Relaxed surfaces of CaNiIn2 (Cmcm)

Miller indices refer to the conventional cell with roughly a = 4.3 Å, b = 10.5 Å, c = 7.5 Å. A slab's termination, or an adsorbate's site, needn't be the most stable one. Unless it was free, the lattice is the bulk crystal's, which may come from another functional.

A (010) slab (6 Ca, 12 In and 6 Ni atoms), relaxed in r2SCAN+rVV10:
24
Lattice="4.2969 0 0 0 7.5152 0 0 0 29.3465" pbc="T T F"
Ca 0 5.636 7.699
In 2.148 0.437 8.502
In 2.148 3.321 8.502
Ni 0 1.879 9.189
Ni 2.148 5.636 9.762
In 0 4.143 10.572
In 0 7.13 10.572
Ca 2.148 1.879 11.498
Ca 2.148 5.636 12.707
In 0 0.394 13.647
In 0 3.363 13.647
Ni 2.148 1.879 14.341
Ni 0 5.636 15.006
In 2.148 4.152 15.699
In 2.148 7.121 15.699
Ca 0 1.879 16.639
Ca 0 5.636 17.848
In 2.148 0.385 18.774
In 2.148 3.372 18.774
Ni 0 1.879 19.585
Ni 2.148 5.636 20.158
In 0 4.194 20.845
In 0 7.078 20.845
Ca 2.148 1.879 21.647

A (170) slab (16 Ca, 32 In and 16 Ni atoms), relaxed in r2SCAN+rVV10:
64
Lattice="7.5152 0 0 0 15.9107 0 0 0 26.4576" pbc="T T F"
Ca 1.879 15.638 7.695
In 4.144 13.308 7.815
In 7.129 13.308 7.815
Ni 5.636 11.194 8.075
In 0.455 10.626 8.909
In 3.302 10.626 8.909
Ca 1.879 3.827 9.029
Ni 1.879 12.949 8.997
Ni 5.636 15.162 9.047
In 4.197 1.51 9.138
In 7.076 1.51 9.138
Ca 5.636 8.389 9.143
Ni 1.879 1.097 10.291
Ca 1.879 7.906 10.32
In 0.383 14.719 10.439
In 3.375 14.719 10.439
Ni 5.636 3.315 10.452
In 4.173 5.577 10.467
In 7.1 5.577 10.467
Ca 5.636 12.361 10.606
Ni 1.879 5.125 11.72
Ca 1.879 11.989 11.748
In 0.377 2.87 11.772
In 3.381 2.87 11.772
Ni 5.636 7.389 11.826
In 4.143 9.64 11.902
In 7.13 9.64 11.902
Ca 5.636 0.523 11.998
Ca 1.879 0.168 13.117
In 0.385 6.914 13.125
In 3.373 6.914 13.125
Ni 1.879 9.185 13.188
Ca 5.636 4.564 13.341
Ni 5.636 11.458 13.27
In 4.142 13.729 13.332
In 7.13 13.729 13.332
Ca 1.879 4.209 14.46
In 0.385 11.003 14.556
In 3.372 11.003 14.556
Ni 1.879 13.254 14.632
In 4.134 1.862 14.686
In 7.138 1.862 14.686
Ca 5.636 8.654 14.709
Ni 5.636 15.517 14.737
Ca 1.879 8.282 15.852
Ni 1.879 1.417 16.005
In 4.14 5.924 16.019
In 7.132 5.924 16.019
In 0.415 15.066 15.991
In 3.342 15.066 15.991
Ca 5.636 12.737 16.138
Ni 5.636 3.635 16.166
In 0.439 3.222 17.319
In 3.319 3.222 17.319
Ca 1.879 12.254 17.315
Ca 5.636 0.905 17.428
Ni 1.879 5.48 17.41
Ni 5.636 7.694 17.461
In 4.213 10.017 17.549
In 7.06 10.017 17.549
Ni 1.879 9.448 18.382
In 0.386 7.334 18.643
In 3.371 7.334 18.643
Ca 5.636 5.004 18.762
